Relaxed surfaces of PbSb2O6 (P-31m)

Miller indices refer to the conventional cell with roughly a = 5.3 Å, c = 5.3 Å. A slab's termination, or an adsorbate's site, needn't be the most stable one. Unless it was free, the lattice is the bulk crystal's, which may come from another functional.

A (0001) slab (36 O, 6 Pb and 12 Sb atoms), relaxed in r2SCAN+rVV10:
54
Lattice="5.3098 0 0 0 9.1969 0 0 0 30.4762" pbc="T T F"
Pb 0.025 0 7.595
O 1.611 2.747 8.737
O 1.611 6.45 8.737
O 1.954 0 8.794
O 4.326 1.626 8.824
O 4.666 4.598 8.788
O 4.326 7.571 8.824
Sb 2.624 1.559 9.916
Sb 0.02 3.093 9.851
Sb 0.02 6.103 9.851
Sb 2.624 7.638 9.916
O 3.245 0 10.982
O 0.991 1.77 11.028
O 3.676 2.864 10.954
O 0.682 4.598 10.991
O 3.676 6.333 10.954
O 0.991 7.427 11.028
Pb 2.645 4.598 12.548
Pb 0.006 0 12.572
O 2.01 0 14.126
O 4.302 1.747 14.133
O 1.649 2.858 14.136
O 4.673 4.598 14.141
O 1.649 6.339 14.136
O 4.302 7.45 14.133
Sb 2.654 1.533 15.236
Sb 0 3.066 15.24
Sb 0 6.131 15.24
Sb 2.654 7.664 15.236
O 3.291 0 16.335
O 1.006 1.741 16.34
O 3.663 2.852 16.344
O 0.645 4.598 16.35
O 3.663 6.345 16.344
O 1.006 7.456 16.34
Pb 0.01 0 17.928
Pb 2.649 4.598 17.904
O 1.664 2.828 19.449
O 1.664 6.368 19.449
O 1.973 0 19.485
O 4.289 1.735 19.522
O 4.719 4.598 19.494
O 4.289 7.462 19.522
Sb 2.635 1.505 20.626
Sb 0.031 3.04 20.56
Sb 0.031 6.157 20.56
Sb 2.635 7.692 20.626
O 3.299 0 21.688
O 1.044 1.851 21.739
O 3.638 2.972 21.653
O 0.701 4.598 21.683
O 3.638 6.225 21.653
O 1.044 7.345 21.739
Pb 2.63 4.598 22.881

A (0001) slab (48 O, 8 Pb and 16 Sb atoms), relaxed in r2SCAN+rVV10 with the first 22 atoms held:
72
Lattice="5.3098 0 0 0 9.1969 0 0 0 35.8283" pbc="T T F"
Sb 2.655 1.533 15.238
Sb 0 3.066 15.238
Sb 0 6.131 15.238
Sb 2.655 7.664 15.238
O 3.295 0 16.342
O 1.007 1.745 16.342
O 3.662 2.854 16.342
O 0.64 4.598 16.342
O 3.662 6.343 16.342
O 1.007 7.452 16.342
Pb 0 0 17.914
Pb 2.655 4.598 17.914
O 2.015 0 19.486
O 4.303 1.745 19.486
O 1.648 2.854 19.486
O 4.669 4.598 19.486
O 1.648 6.343 19.486
O 4.303 7.452 19.486
Sb 2.655 1.533 20.59
Sb 0 3.066 20.59
Sb 0 6.131 20.59
Sb 2.655 7.664 20.59
Pb 0.026 0 7.596
O 1.611 2.746 8.737
O 1.611 6.451 8.737
O 1.955 0 8.795
O 4.327 1.626 8.824
O 4.667 4.598 8.788
O 4.327 7.571 8.824
Sb 2.625 1.559 9.917
Sb 0.02 3.093 9.851
Sb 0.02 6.104 9.851
Sb 2.625 7.638 9.917
O 3.246 0 10.984
O 0.991 1.77 11.028
O 3.676 2.864 10.955
O 0.682 4.598 10.99
O 3.676 6.333 10.955
O 0.991 7.427 11.028
Pb 0.008 0 12.569
Pb 2.643 4.598 12.551
O 2.01 0 14.131
O 4.303 1.742 14.135
O 1.648 2.853 14.134
O 4.673 4.598 14.136
O 1.648 6.343 14.134
O 4.303 7.455 14.135
O 3.292 0 21.692
O 1.007 1.745 21.695
O 3.661 2.856 21.694
O 0.645 4.598 21.697
O 3.661 6.341 21.694
O 1.007 7.452 21.695
Pb 0.012 0 23.277
Pb 2.647 4.598 23.259
O 1.973 0 24.838
O 1.664 2.828 24.8
O 4.719 4.598 24.845
O 1.664 6.369 24.8
O 4.289 1.734 24.874
O 4.289 7.463 24.874
Sb 0.03 3.04 25.911
Sb 0.03 6.157 25.911
Sb 2.635 1.505 25.978
Sb 2.635 7.692 25.978
O 3.298 0 27.041
O 3.638 2.972 27.004
O 0.7 4.598 27.034
O 3.638 6.225 27.004
O 1.044 1.853 27.091
O 1.044 7.344 27.091
Pb 2.629 4.598 28.232
